Relaxed structures: Fm-3m ZrB12(111) on Fm-3m HfO2(111)

3 cells of ZrB12(111) on 7 of HfO2(111), with [11-2] along [2-31]; the film is strained by +4.2% and +4.2% in the plane and −0.6% along its normal. The learned potential PET-MAD placed the film on the substrate, for up to three pairs of terminations. DFT then relaxed up to 6 Å on each side of the interface, with the rest of the substrate held and the rest of the film rigid, and the same atoms of each slab alone.

The interface (108 B, 49 Hf, 98 O and 9 Zr atoms), relaxed in r2SCAN+rVV10:
264
Lattice="-1.7812 9.2553 0 -7.1247 -6.1702 0 0 0 44.8" pbc="T T F"
O -7.123 -4.114 6.531
O -5.342 -1.029 6.531
O -1.779 -1.029 6.531
O -7.123 2.056 6.531
O -3.56 2.056 6.531
O -5.342 5.142 6.531
O -1.779 5.141 6.531
Hf -5.346 -3.091 7.33
Hf -7.128 -0.006 7.33
Hf -3.565 -0.006 7.33
Hf -5.346 3.079 7.33
Hf -1.784 3.079 7.33
Hf -3.565 6.164 7.33
Hf -1.784 9.249 7.33
O -7.124 -2.058 8.062
O -3.561 -2.058 8.062
O -5.343 1.027 8.062
O -1.78 1.027 8.062
O -7.124 4.112 8.062
O -3.561 4.112 8.062
O -1.78 7.197 8.062
O -5.343 -3.087 9.463
O -7.125 -0.002 9.463
O -3.562 -0.002 9.463
O -5.343 3.083 9.463
O -1.781 3.083 9.463
O -3.562 6.168 9.463
O -1.781 9.254 9.463
Hf -7.131 -2.059 10.206
Hf -3.568 -2.059 10.206
Hf -5.35 1.026 10.206
Hf -1.787 1.026 10.206
Hf -7.131 4.111 10.206
Hf -3.568 4.111 10.206
Hf -1.787 7.197 10.206
O -7.125 -4.115 10.933
O -5.344 -1.03 10.933
O -1.781 -1.03 10.933
O -7.125 2.055 10.933
O -3.563 2.055 10.933
O -5.344 5.14 10.933
O -1.782 5.14 10.933
O -7.125 -2.057 12.401
O -3.562 -2.057 12.401
O -5.343 1.028 12.401
O -1.781 1.028 12.401
O -7.125 4.114 12.401
O -3.562 4.114 12.401
O -1.781 7.199 12.401
Hf -7.125 -4.114 13.128
Hf -5.343 -1.028 13.128
Hf -1.781 -1.028 13.128
Hf -7.125 2.057 13.128
Hf -3.562 2.057 13.128
Hf -5.343 5.142 13.128
Hf -1.781 5.142 13.128
O -5.343 -3.085 13.855
O -7.125 0 13.855
O -3.562 0 13.855
O 0 0 13.855
O -5.343 3.085 13.855
O -1.781 3.085 13.855
O -3.562 6.17 13.855
O -7.125 -4.114 15.309
O -5.343 -1.028 15.309
O -1.781 -1.028 15.309
O -7.125 2.057 15.309
O -3.562 2.057 15.309
O -5.343 5.142 15.309
O -1.781 5.142 15.309
Hf -5.343 -3.085 16.037
Hf -7.125 0 16.037
Hf -3.562 0 16.037
Hf 0 0 16.037
Hf -5.343 3.085 16.037
Hf -1.781 3.085 16.037
Hf -3.562 6.17 16.037
O -7.125 -2.057 16.764
O -3.562 -2.057 16.764
O -5.343 1.028 16.764
O -1.781 1.028 16.764
O -7.125 4.114 16.764
O -3.562 4.114 16.764
O -1.781 7.199 16.764
O -5.343 -3.085 18.218
O -7.125 0 18.218
O -3.562 0 18.218
O 0 0 18.218
O -5.343 3.085 18.218
O -1.781 3.085 18.218
O -3.562 6.17 18.218
Hf -7.125 -2.057 18.945
Hf -3.562 -2.057 18.945
Hf -5.343 1.028 18.945
Hf -1.781 1.028 18.945
Hf -7.125 4.114 18.945
Hf -3.562 4.114 18.945
Hf -1.781 7.199 18.945
O -7.125 -4.114 19.672
O -5.343 -1.028 19.672
O -1.781 -1.028 19.672
O -7.125 2.057 19.672
O -3.562 2.057 19.672
O -5.343 5.142 19.672
O -1.781 5.142 19.672
O -3.61 -2.07 21.102
O -7.152 -2.022 21.101
O -1.765 1.043 21.099
O -5.37 1.058 21.146
O -3.491 4.11 21.104
O -1.713 7.151 21.106
O -7.147 4.092 21.19
Hf -1.823 -1.068 21.835
Hf -3.514 2.054 21.791
Hf -1.8 5.136 21.791
Hf -7.105 -4.138 21.898
Hf -5.386 -1.023 21.875
Hf -7.138 2.04 21.905
Hf -5.372 5.221 21.886
O -3.558 -0.015 22.505
O -5.249 3.168 22.514
O -3.559 6.194 22.514
O -5.424 -3.016 22.586
O -1.682 3.051 22.626
O -1.901 9.124 22.601
O -7.083 0.003 22.718
O -3.56 1.969 23.928
O -6.937 -4.394 24.131
O -7.002 2.369 24.11
O -5.492 5.298 24.089
O -2.043 -1.118 24.153
O -5.156 -1.045 24.2
O -3.112 4.391 24.291
O -1.739 6.854 24.497
O -7.4 -1.923 24.622
Hf -5.16 3.265 24.564
Hf -3.594 0.129 24.728
Hf -1.757 2.954 24.801
Hf -1.876 8.977 24.786
Hf -5.582 -3.014 24.926
Hf -3.615 6.214 24.897
Hf -7.016 0.057 24.979
O -1.779 0.951 25.48
O -5.234 1.229 25.596
O -3.817 -2.46 26.166
O -3.893 3.136 26.228
O -6.455 4.29 26.154
B -1.996 0.299 26.851
B -2.653 3.542 27.045
B -7.737 4.076 26.981
B -5.322 1.124 27.06
B -8.156 2.356 27.081
B -2.055 5.143 27.094
B -2.724 8.15 27.065
B -6.25 -1.953 27.186
B -4.508 -1.519 27.166
B -3.224 6.444 27.247
B -6.877 -3.641 27.253
B -7.479 -0.67 27.269
B -7.001 0.997 27.302
B -4.873 6.069 27.261
B -3.663 -0.017 27.402
B -1.538 2.301 27.489
B -5.743 4.325 27.473
B -4.498 2.996 27.559
B -2.392 1.056 28.448
B -4.229 1.318 28.454
B -5.688 -4.282 28.571
B -5.247 -2.391 28.618
B -3.079 2.761 28.597
B -2.248 6.084 28.638
B -1.754 7.834 28.569
B -7.674 0.313 28.709
B -5.801 5.586 28.668
Zr -6.548 2.482 29.23
Zr -7.87 -2.123 29.283
Zr -2.519 -1.588 29.293
B -6.603 -4.876 29.931
B -4.908 0.472 29.909
B -1.325 0.861 29.902
B -1.87 8.819 29.949
B -5.383 -1.361 29.968
B -6.64 -0.015 29.988
B -3.502 3.729 29.966
B -4.798 5.083 29.979
B -3.024 5.458 29.981
B -6.792 -3.779 31.403
B -6.211 -2.124 31.405
B -4.404 -1.773 31.406
B -7.418 -0.734 31.402
B -3.799 -0.031 31.401
B -2.075 0.294 31.402
B -6.823 1.01 31.408
B -5.011 1.363 31.403
B -1.479 2.038 31.408
B -7.966 2.34 31.406
B -4.429 3.018 31.405
B -2.622 3.369 31.406
B -7.362 4.082 31.401
B -5.637 4.408 31.402
B -2.018 5.111 31.401
B -5.042 6.152 31.408
B -3.229 6.505 31.403
B -2.648 8.16 31.405
B -6.406 -1.074 32.849
B -4.61 -0.719 32.849
B -1.062 -0.045 32.849
B -8.173 3.394 32.849
B -4.625 4.068 32.849
B -2.829 4.423 32.849
B -5.812 0.659 32.852
B -0.469 1.687 32.852
B -4.031 5.801 32.852
Zr -5.018 -3.464 33.526
Zr -3.236 1.678 33.526
Zr -1.455 6.82 33.526
B -7.188 -1.746 34.188
B -3.638 -1.059 34.19
B -1.845 -0.717 34.188
B -6.007 1.671 34.192
B -0.663 2.7 34.192
B -7.201 3.055 34.19
B -5.407 3.396 34.188
B -1.857 4.083 34.19
B -4.226 6.813 34.192
B -6.791 -3.833 35.643
B -6.181 -2.085 35.635
B -4.453 -1.753 35.635
B -7.383 -0.699 35.635
B -3.858 -0.023 35.642
B -2.039 0.329 35.635
B -6.807 0.964 35.635
B -5.01 1.309 35.643
B -1.463 1.993 35.635
B -8.015 2.361 35.635
B -4.4 3.057 35.635
B -2.672 3.389 35.635
B -7.42 4.091 35.642
B -5.602 4.442 35.635
B -2.077 5.119 35.642
B -5.025 6.106 35.635
B -3.229 6.451 35.643
B -2.619 8.199 35.635
B -7.016 -2.767 37.108
B -3.416 -2.079 37.103
B -2.835 -0.396 37.108
B -6.979 2.034 37.103
B -5.234 2.375 37.108
B -1.635 3.063 37.103
B -6.397 3.718 37.108
B -1.054 4.746 37.108
B -3.453 7.517 37.108
Zr -5.627 -0.379 37.486
Zr -0.283 0.649 37.486
Zr -3.846 4.763 37.486
B -5.89 -3.154 38.261
B -4.307 -2.852 38.267
B -3.055 0.77 38.267
B -7.869 1.261 38.267
B -4.109 1.988 38.261
B -2.526 2.29 38.267
B -6.617 4.884 38.267
B -1.274 5.912 38.267
B -2.328 7.13 38.261

The strained slab of Fm-3m ZrB12(111) alone (108 B and 9 Zr atoms), relaxed in r2SCAN+rVV10:
117
Lattice="-1.7812 9.2553 0 -7.1247 -6.1702 0 0 0 25.6" pbc="T T F"
B -7.45 -0.669 7.182
B -4.386 3.265 7.18
B -5.452 4.599 7.209
B -2.679 8.252 7.2
B -4.285 -1.696 7.31
B -5.844 -1.123 7.333
B -1.124 0.635 7.327
B -1.437 2.259 7.326
B -2.5 3.542 7.323
B -1.944 5.17 7.335
B -4.634 0.039 7.369
B -4.921 1.691 7.381
B -4.934 6.356 7.366
B -3.21 6.686 7.402
B -6.929 -4.498 7.476
B -6.256 0.527 7.573
B -7.093 4.226 7.61
B -8.418 3.065 7.672
B -3.515 2.681 8.637
B -5.33 -2.29 8.685
B -7.61 0.379 8.717
B -3.918 0.919 8.729
B -2.227 1.287 8.673
B -6.005 5.368 8.674
B -1.719 7.871 8.709
B -6.004 -3.848 8.782
B -2.263 6.147 8.792
Zr -6.036 2.644 9.433
Zr -2.596 -1.306 9.493
Zr -0.935 3.881 9.45
B -3.697 3.716 10.047
B -4.932 5.116 10.048
B -6.692 -4.71 10.114
B -5.46 -1.35 10.094
B -6.618 0.039 10.087
B -4.804 0.347 10.106
B -1.319 1.013 10.092
B -3.114 5.476 10.094
B -1.858 8.941 10.088
B -6.827 -3.731 11.533
B -6.246 -2.076 11.534
B -4.439 -1.726 11.535
B -7.454 -0.686 11.531
B -3.835 0.016 11.53
B -2.111 0.342 11.531
B -6.858 1.057 11.538
B -5.046 1.41 11.533
B -1.515 2.086 11.538
B -8.002 2.388 11.535
B -4.465 3.066 11.534
B -2.658 3.416 11.535
B -7.397 4.13 11.53
B -5.673 4.455 11.531
B -2.054 5.158 11.53
B -5.077 6.199 11.538
B -3.265 6.552 11.533
B -2.684 8.208 11.534
B -6.441 -1.026 12.978
B -4.646 -0.671 12.978
B -1.098 0.002 12.978
B -5.848 0.706 12.981
B -0.505 1.735 12.981
B -8.208 3.442 12.978
B -4.66 4.116 12.978
B -2.865 4.47 12.978
B -4.067 5.848 12.981
Zr -5.053 -3.416 13.656
Zr -3.272 1.726 13.656
Zr -1.491 6.868 13.656
B -7.224 -1.698 14.317
B -3.674 -1.011 14.319
B -1.88 -0.67 14.317
B -6.043 1.719 14.321
B -0.699 2.747 14.321
B -7.236 3.102 14.319
B -5.442 3.444 14.317
B -1.893 4.131 14.319
B -4.261 6.861 14.321
B -6.827 -3.785 15.772
B -6.217 -2.038 15.764
B -4.488 -1.705 15.764
B -7.419 -0.652 15.764
B -3.894 0.025 15.772
B -2.075 0.377 15.764
B -6.842 1.012 15.765
B -5.045 1.356 15.772
B -1.499 2.04 15.765
B -8.051 2.408 15.764
B -4.435 3.104 15.764
B -2.707 3.437 15.764
B -7.456 4.138 15.772
B -5.637 4.49 15.764
B -2.112 5.167 15.772
B -5.061 6.154 15.765
B -3.264 6.498 15.772
B -2.654 8.246 15.764
B -7.051 -2.719 17.237
B -3.452 -2.031 17.232
B -2.87 -0.348 17.237
B -7.014 2.082 17.232
B -5.27 2.422 17.237
B -1.671 3.111 17.232
B -6.433 3.766 17.237
B -1.089 4.794 17.237
B -3.489 7.564 17.237
Zr -5.662 -0.331 17.615
Zr -0.319 0.697 17.615
Zr -3.881 4.811 17.615
B -5.926 -3.106 18.391
B -4.343 -2.804 18.397
B -3.091 0.818 18.396
B -7.905 1.309 18.397
B -4.145 2.036 18.391
B -2.561 2.337 18.397
B -6.653 4.931 18.396
B -1.31 5.96 18.396
B -2.364 7.178 18.391

The interface (108 B, 49 Hf, 98 O and 9 Zr atoms), relaxed in r2SCAN+rVV10:
264
Lattice="-1.7812 9.2553 0 -7.1247 -6.1702 0 0 0 46.08" pbc="T T F"
O -7.123 -4.114 7.103
O -5.342 -1.029 7.103
O -1.779 -1.029 7.103
O -7.123 2.056 7.103
O -3.56 2.056 7.103
O -5.342 5.142 7.103
O -1.779 5.141 7.103
Hf -5.346 -3.091 7.901
Hf -7.128 -0.006 7.901
Hf -3.565 -0.006 7.901
Hf -5.346 3.079 7.901
Hf -1.784 3.079 7.901
Hf -3.565 6.164 7.901
Hf -1.784 9.249 7.901
O -7.124 -2.058 8.634
O -3.561 -2.058 8.634
O -5.343 1.027 8.634
O -1.78 1.027 8.634
O -7.124 4.112 8.634
O -3.561 4.112 8.634
O -1.78 7.197 8.634
O -5.343 -3.087 10.035
O -7.125 -0.002 10.035
O -3.562 -0.002 10.035
O -5.343 3.083 10.035
O -1.781 3.083 10.035
O -3.562 6.168 10.035
O -1.781 9.254 10.035
Hf -7.131 -2.059 10.777
Hf -3.568 -2.059 10.777
Hf -5.35 1.026 10.777
Hf -1.787 1.026 10.777
Hf -7.131 4.111 10.777
Hf -3.568 4.111 10.777
Hf -1.787 7.197 10.777
O -7.125 -4.115 11.505
O -5.344 -1.03 11.505
O -1.781 -1.03 11.505
O -7.125 2.055 11.505
O -3.563 2.055 11.505
O -5.344 5.14 11.505
O -1.782 5.14 11.505
O -7.125 -2.057 12.972
O -3.562 -2.057 12.972
O -5.343 1.028 12.972
O -1.781 1.028 12.972
O -7.125 4.114 12.972
O -3.562 4.114 12.972
O -1.781 7.199 12.972
Hf -7.125 -4.114 13.7
Hf -5.343 -1.028 13.7
Hf -1.781 -1.028 13.7
Hf -7.125 2.057 13.7
Hf -3.562 2.057 13.7
Hf -5.343 5.142 13.7
Hf -1.781 5.142 13.7
O -5.343 -3.085 14.427
O -7.125 0 14.427
O -3.562 0 14.427
O 0 0 14.427
O -5.343 3.085 14.427
O -1.781 3.085 14.427
O -3.562 6.17 14.427
O -7.125 -4.114 15.881
O -5.343 -1.028 15.881
O -1.781 -1.028 15.881
O -7.125 2.057 15.881
O -3.562 2.057 15.881
O -5.343 5.142 15.881
O -1.781 5.142 15.881
Hf -5.343 -3.085 16.608
Hf -7.125 0 16.608
Hf -3.562 0 16.608
Hf 0 0 16.608
Hf -5.343 3.085 16.608
Hf -1.781 3.085 16.608
Hf -3.562 6.17 16.608
O -7.125 -2.057 17.335
O -3.562 -2.057 17.335
O -5.343 1.028 17.335
O -1.781 1.028 17.335
O -7.125 4.114 17.335
O -3.562 4.114 17.335
O -1.781 7.199 17.335
O -5.343 -3.085 18.79
O -7.125 0 18.79
O -3.562 0 18.79
O 0 0 18.79
O -5.343 3.085 18.79
O -1.781 3.085 18.79
O -3.562 6.17 18.79
Hf -7.125 -2.057 19.517
Hf -3.562 -2.057 19.517
Hf -5.343 1.028 19.517
Hf -1.781 1.028 19.517
Hf -7.125 4.114 19.517
Hf -3.562 4.114 19.517
Hf -1.781 7.199 19.517
O -7.125 -4.114 20.244
O -5.343 -1.028 20.244
O -1.781 -1.028 20.244
O -7.125 2.057 20.244
O -3.562 2.057 20.244
O -5.343 5.142 20.244
O -1.781 5.142 20.244
O -7.108 -1.975 21.676
O -5.347 1.028 21.701
O -1.857 0.995 21.673
O -7.064 4.06 21.675
O -3.622 -2.039 21.768
O -3.549 4.056 21.758
O -1.74 7.255 21.765
Hf -7.125 -4.111 22.347
Hf -1.742 -0.993 22.409
Hf -1.771 5.084 22.414
Hf -5.395 5.157 22.413
Hf -5.373 -1.029 22.512
Hf -3.542 2.039 22.515
Hf -7.108 2.082 22.511
O -3.56 6.166 23.01
O -5.476 -3.213 23.199
O -0.05 0.189 23.217
O -1.613 3.037 23.178
O -3.674 0.037 23.297
O -7.049 0.08 23.29
O -5.315 2.979 23.287
O -1.791 -1.075 24.483
O -5.302 5.16 24.486
O -1.815 5.163 24.489
O -5.415 -1.28 24.763
O -3.312 2.148 24.762
O -7.305 2.24 24.764
Hf -3.56 6.168 25.098
O -7.129 -4.109 25.39
Hf -3.683 -0.113 25.42
Hf -7.146 0.159 25.418
Hf -5.195 3.032 25.42
Hf -0.247 -0.043 25.548
Hf -5.188 -3.276 25.563
Hf -1.702 3.318 25.578
O -5.337 1.028 25.78
O -3.325 -2.219 26.227
O -3.539 4.417 26.242
O -2.048 7.084 26.232
O -2.03 0.248 26.538
O -6.322 4.293 26.545
O -7.679 -1.434 26.551
B -3.69 -2.047 27.669
B -3.503 4.012 27.678
B -1.714 7.314 27.674
B -5.452 -2.428 27.848
B -2.291 2.672 27.849
B -4.903 -0.912 27.942
B -7.245 1.63 27.931
B -3.875 2.39 27.94
B -8.285 2.857 27.857
Zr -7.357 -0.916 28.605
Zr -2.655 0.277 28.606
Zr -6.027 3.739 28.606
B -6.815 -5.125 28.993
B -6.394 -3.328 28.987
B -1.037 2.312 28.992
B -3.688 5.141 29.011
B -2.603 6.594 29.011
B -4.411 6.792 29.009
B -5.119 0.052 29.27
B -6.306 1.337 29.268
B -4.601 1.721 29.269
B -5.31 -3.833 30.349
B -2.348 4.876 30.308
B -5.294 5.765 30.304
B -3.041 7.883 30.313
B -0.667 0.352 30.356
B -1.147 3.502 30.353
B -6.463 -2.399 30.591
B -3.011 -1.701 30.567
B -1.808 1.783 30.589
B -7.751 3.72 30.586
B -4.134 4.416 30.577
B -1.751 6.556 30.566
B -5.904 -0.724 30.665
B -4.128 -0.362 30.662
B -7.156 0.688 30.662
B -3.535 1.421 30.658
B -6.589 2.405 30.661
B -4.739 2.775 30.667
B -6.105 -4.397 31.949
B -4.404 5.53 31.942
B -2.584 5.786 31.942
B -3.713 7.229 31.945
B -7.39 -3.079 31.954
B -0.76 1.315 31.951
B -6.132 0.343 32.058
B -4.356 0.701 32.056
B -5.556 2.059 32.061
Zr -4.757 -2.049 32.66
Zr -8.319 2.064 32.66
Zr -2.975 3.092 32.66
B -7.523 -2.058 33.335
B -2.179 -1.03 33.335
B -6.926 -0.328 33.331
B -3.379 0.354 33.332
B -1.583 0.701 33.331
B -5.742 3.084 33.335
B -6.941 4.467 33.332
B -5.145 4.814 33.331
B -1.597 5.495 33.332
B -5.374 -3.746 34.783
B -6.518 -2.415 34.781
B -2.981 -1.738 34.78
B -5.913 -0.674 34.776
B -4.189 -0.348 34.776
B -0.57 0.355 34.776
B -7.125 0.721 34.778
B -3.593 1.396 34.783
B -1.781 1.749 34.778
B -6.543 2.376 34.78
B -4.736 2.726 34.781
B -1.2 3.404 34.78
B -7.751 3.766 34.776
B -4.132 4.468 34.776
B -2.408 4.794 34.776
B -5.343 5.862 34.778
B -1.812 6.538 34.783
B -2.955 7.868 34.781
B -6.722 -1.358 36.234
B -3.173 -0.682 36.228
B -1.379 -0.329 36.234
B -7.923 0.02 36.238
B -2.58 1.048 36.238
B -6.735 3.431 36.228
B -4.941 3.784 36.234
B -1.392 4.459 36.228
B -6.142 5.162 36.238
Zr -7.137 -4.12 36.786
Zr -5.356 1.022 36.786
Zr -3.574 6.164 36.786
B -4.558 -3.064 37.599
B -5.727 -1.688 37.591
B -3.962 -1.367 37.579
B -8.12 1.05 37.599
B -2.777 2.078 37.599
B -7.524 2.747 37.579
B -3.946 3.454 37.591
B -2.181 3.775 37.579
B -2.165 8.596 37.591
B -5.46 -3.802 38.976
B -6.571 -2.512 38.959
B -2.917 -1.816 38.962
B -5.928 -0.596 39.009
B -4.254 -0.275 38.977
B -0.585 0.433 39.009
B -7.047 0.689 39.007
B -3.679 1.34 38.976
B -1.704 1.718 39.007
B -6.479 2.297 38.962
B -4.79 2.63 38.959
B -1.135 3.326 38.962
B -7.817 3.838 38.977
B -4.147 4.546 39.009
B -2.473 4.867 38.977
B -5.266 5.831 39.007
B -1.898 6.482 38.976
B -3.009 7.772 38.959

The strained slab of Fm-3m ZrB12(111) alone (108 B and 9 Zr atoms), relaxed in r2SCAN+rVV10:
117
Lattice="-1.7812 9.2553 0 -7.1247 -6.1702 0 0 0 25.6" pbc="T T F"
B -5.582 -2.783 7.217
B -1.909 2.721 7.202
B -8.515 3.147 7.215
B -4.013 -2.53 7.319
B -5.111 -1.262 7.329
B -7.434 1.983 7.317
B -3.454 2.363 7.333
B -2.906 3.955 7.332
B -1.955 7.828 7.326
Zr -7.64 -1.387 7.997
Zr -2.087 0.229 7.997
Zr -6.279 4.235 7.995
B -5.268 -0.006 8.407
B -6.273 1.475 8.399
B -4.482 1.616 8.407
B -3.251 5.178 8.406
B -4.565 6.407 8.398
B -2.854 6.935 8.403
B -6.928 -5.108 8.556
B -6.354 -3.45 8.556
B -0.954 2.388 8.554
B -2.899 -1.652 9.773
B -4.083 -0.295 9.776
B -7.103 0.596 9.766
B -4.81 2.773 9.786
B -4.221 4.472 9.787
B -1.75 6.431 9.771
B -3.538 1.424 9.944
B -2.388 4.744 9.945
B -5.363 5.878 9.949
B -5.295 -3.761 9.974
B -6.498 -2.377 9.991
B -5.881 -0.729 9.962
B -0.581 0.307 9.99
B -1.813 1.719 9.976
B -6.576 2.377 9.952
B -1.215 3.445 9.978
B -7.686 3.738 9.976
B -2.896 7.885 9.961
B -6.174 0.383 11.332
B -4.358 0.642 11.332
B -5.486 2.077 11.335
B -4.322 5.44 11.333
B -2.546 5.87 11.331
B -3.812 7.196 11.334
B -6.126 -4.456 11.391
B -7.322 -3.085 11.399
B -0.789 1.377 11.397
Zr -4.75 -2.054 12.025
Zr -8.313 2.059 12.025
Zr -2.969 3.088 12.025
B -7.517 -2.063 12.7
B -2.173 -1.034 12.7
B -6.92 -0.333 12.696
B -3.372 0.349 12.697
B -1.577 0.696 12.696
B -5.735 3.079 12.7
B -6.935 4.462 12.697
B -5.139 4.809 12.696
B -1.591 5.491 12.697
B -5.368 -3.751 14.148
B -6.511 -2.42 14.145
B -2.975 -1.742 14.144
B -5.907 -0.678 14.14
B -4.183 -0.353 14.141
B -0.563 0.35 14.14
B -7.118 0.716 14.143
B -3.587 1.391 14.148
B -1.775 1.744 14.143
B -6.537 2.371 14.144
B -4.73 2.722 14.145
B -1.194 3.399 14.144
B -7.745 3.761 14.141
B -4.126 4.464 14.14
B -2.401 4.789 14.141
B -5.337 5.858 14.143
B -1.806 6.533 14.148
B -2.949 7.863 14.145
B -6.716 -1.362 15.599
B -3.167 -0.687 15.593
B -1.372 -0.334 15.599
B -7.917 0.015 15.603
B -2.574 1.043 15.603
B -6.729 3.426 15.593
B -4.935 3.779 15.599
B -1.385 4.455 15.593
B -6.136 5.157 15.603
Zr -7.131 -4.124 16.151
Zr -5.349 1.018 16.151
Zr -3.568 6.159 16.151
B -3.956 -1.372 16.944
B -7.518 2.742 16.944
B -2.175 3.77 16.944
B -4.552 -3.068 16.964
B -5.721 -1.693 16.956
B -8.114 1.045 16.964
B -2.77 2.073 16.964
B -3.94 3.449 16.956
B -2.159 8.591 16.956
B -5.454 -3.806 18.341
B -6.565 -2.517 18.323
B -2.91 -1.821 18.327
B -4.248 -0.28 18.342
B -3.673 1.335 18.341
B -6.473 2.293 18.327
B -4.784 2.625 18.323
B -1.129 3.321 18.327
B -7.81 3.833 18.342
B -2.467 4.862 18.342
B -1.892 6.477 18.341
B -3.002 7.767 18.323
B -5.922 -0.601 18.374
B -0.579 0.428 18.374
B -7.041 0.684 18.371
B -1.697 1.713 18.371
B -4.141 4.541 18.374
B -5.26 5.826 18.371
